Relaxed structures from a DFT study of the gas-phase silylation TaBr5 + Si2H6 → Ta(SiH3)Br4 + SiH3Br

They can include metastable forms and fragments. Learned potentials proposed many of the starting structures.

A free molecule (4 Br, 3 H, 1 Si and 1 Ta atoms, singlet), relaxed in ωB97X-D3(BJ):
9
pbc="F F F"
Ta 0.643 -0.592 0.796
Br -0.439 -1.886 2.507
Br 3.042 -0.398 0.555
Br 0.41 1.58 1.888
Br 0.432 -2.246 -0.988
Si -0.862 0.676 -0.908
H -1.715 -0.185 -1.763
H -1.706 1.75 -0.329
H 0.195 1.302 -1.758

The reactants' complex (5 Br, 6 H, 2 Si and 1 Ta atoms, singlet), relaxed in ωB97X-D3(BJ):
14
pbc="F F F"
Ta 1.686 -0.309 1.259
Br 3.106 -1.562 2.711
Br 1.243 -2.02 -0.472
Br -0.517 -0.875 2.227
Br 3.36 0.669 -0.253
Br 1.598 1.822 2.476
Si -2.284 -0.401 -0.864
H -3.059 -0.25 -2.126
H -3.075 0.167 0.255
H -1.983 -1.831 -0.633
Si -0.364 0.881 -1.154
H 0.468 0.896 0.103
H 0.525 0.489 -2.266
H -0.704 2.324 -1.264
